Relaxed surfaces of Co3O6K (Cmcm)

Miller indices refer to the conventional cell with roughly a = 8.5 Å, b = 4.9 Å, c = 12.9 Å. A slab's termination, or an adsorbate's site, needn't be the most stable one. Unless it was free, the lattice is the bulk crystal's, which may come from another functional.

A (001) slab (12 Co, 4 K and 24 O atoms), relaxed in r2SCAN:
40
Lattice="4.846 0 0 0.0057 8.3968 0 0 0 28.193" pbc="T T F"
K 0.822 1.406 8.056
O 1.604 0 9.988
O 4.022 1.401 9.983
O 1.605 2.802 9.994
O 4.048 4.186 9.992
O 1.639 5.598 9.992
O 4.05 7.011 9.993
Co 2.432 4.206 10.922
Co 0.015 5.597 10.913
Co 2.432 6.993 10.919
Co 4.841 8.391 10.95
Co 2.415 1.399 10.959
Co 4.834 2.808 10.952
O 0.789 1.4 11.89
O 3.226 2.808 11.891
O 0.819 4.198 11.881
O 3.24 5.6 11.867
O 0.819 6.998 11.877
O 3.232 8.387 11.89
K 1.629 2.767 14.103
K 4.055 6.966 14.09
O 3.24 0 16.313
O 0.814 1.403 16.327
O 3.24 2.8 16.317
O 0.807 4.189 16.304
O 3.215 5.599 16.304
O 0.806 7.007 16.303
Co 2.415 4.193 17.244
Co 4.841 5.598 17.235
Co 2.414 7.007 17.242
Co 0.007 0.008 17.272
Co 2.435 1.4 17.281
Co 0.007 2.795 17.274
O 4.06 1.4 18.201
O 1.625 2.814 18.2
O 4.03 4.199 18.205
O 1.602 5.6 18.21
O 4.031 7.001 18.2
O 1.628 8.385 18.202
K 3.248 5.605 20.138

A (001) slab (6 Co, 2 K and 12 O atoms, net moment 0.8 μB), relaxed in r2SCAN with the first 7 atoms held:
20
Lattice="4.846 0 0 2.4201 4.1984 0 0 0 25.9816" pbc="T T F"
K 4.027 1.418 11.885
O 3.233 0.001 14.096
O 5.651 1.398 14.096
O 3.228 2.8 14.101
Co 0 0 15.043
Co 2.42 1.398 15.043
Co 4.846 2.8 15.043
O 1.616 0.004 7.805
O 4.035 1.404 7.808
O 6.456 2.8 7.805
Co 4.844 0.003 8.709
Co 2.418 1.403 8.71
Co 4.843 2.804 8.71
O 3.231 0.005 9.679
O 5.648 1.402 9.679
O 3.226 2.804 9.677
O 1.615 0.008 16.023
O 4.046 1.385 16.017
O 6.452 2.803 16.023
K 3.243 2.775 17.881

A (001) slab (24 Co, 8 K and 48 O atoms), relaxed in r2SCAN:
80
Lattice="8.3968 0 0 -0.0066 9.692 0 0 0 28.193" pbc="T T F"
K 6.995 2.45 8.013
K 2.788 8.01 8.044
O 2.799 1.577 9.992
O 5.61 1.578 9.995
O 8.384 1.578 9.991
O 1.39 3.99 9.989
O 4.203 3.99 9.986
O 6.995 3.992 9.997
O 0.014 6.419 9.991
O 2.795 6.421 9.984
O 5.577 6.418 9.994
O 1.386 8.841 9.987
O 4.201 8.842 9.983
O 6.992 8.858 9.989
Co 1.4 2.384 10.925
Co 4.196 2.386 10.926
Co 0.004 4.806 10.928
Co 2.798 4.798 10.92
Co 5.587 4.803 10.928
Co 1.391 7.22 10.946
Co 4.197 7.223 10.945
Co 6.995 7.229 10.913
Co 5.6 9.648 10.933
Co 2.795 9.658 10.945
Co 8.383 9.651 10.933
Co 6.998 2.385 10.987
O 6.997 0.749 11.899
O 1.391 0.77 11.878
O 4.211 0.772 11.88
O 0.016 3.2 11.897
O 2.796 3.183 11.872
O 5.582 3.198 11.898
O 1.396 5.608 11.88
O 4.197 5.61 11.881
O 6.993 5.611 11.868
O -0.001 8.039 11.879
O 2.794 8.028 11.883
O 5.592 8.037 11.876
K 5.624 1.579 14.11
K 1.431 4.016 14.099
K 5.62 6.424 14.089
K 1.428 8.862 14.099
O 1.4 0.76 16.318
O 4.202 0.762 16.317
O 6.997 0.763 16.331
O 0.002 3.192 16.32
O 2.798 3.18 16.315
O 5.596 3.19 16.323
O 1.388 5.614 16.321
O 4.208 5.616 16.319
O 6.994 5.594 16.3
O 0.013 8.044 16.302
O 2.793 8.027 16.326
O 5.579 8.042 16.301
Co 6.995 7.229 17.212
Co 1.395 2.372 17.252
Co 4.201 2.375 17.253
Co 6.999 2.381 17.285
Co 2.799 4.81 17.254
Co 5.604 4.801 17.266
Co 8.386 4.803 17.266
Co 1.397 7.228 17.273
Co 4.193 7.23 17.272
Co 0.002 9.65 17.271
Co 2.795 9.642 17.278
Co 5.585 9.647 17.271
O 0.017 1.571 18.207
O 2.799 1.573 18.214
O 5.581 1.57 18.204
O 1.39 3.993 18.212
O 4.205 3.994 18.216
O 6.996 4.01 18.21
O 2.796 6.421 18.206
O 5.608 6.423 18.204
O 8.381 6.422 18.208
O 1.388 8.834 18.209
O 4.201 8.834 18.212
O 6.993 8.836 18.201
K 2.792 3.16 20.155
K 6.995 7.292 20.186
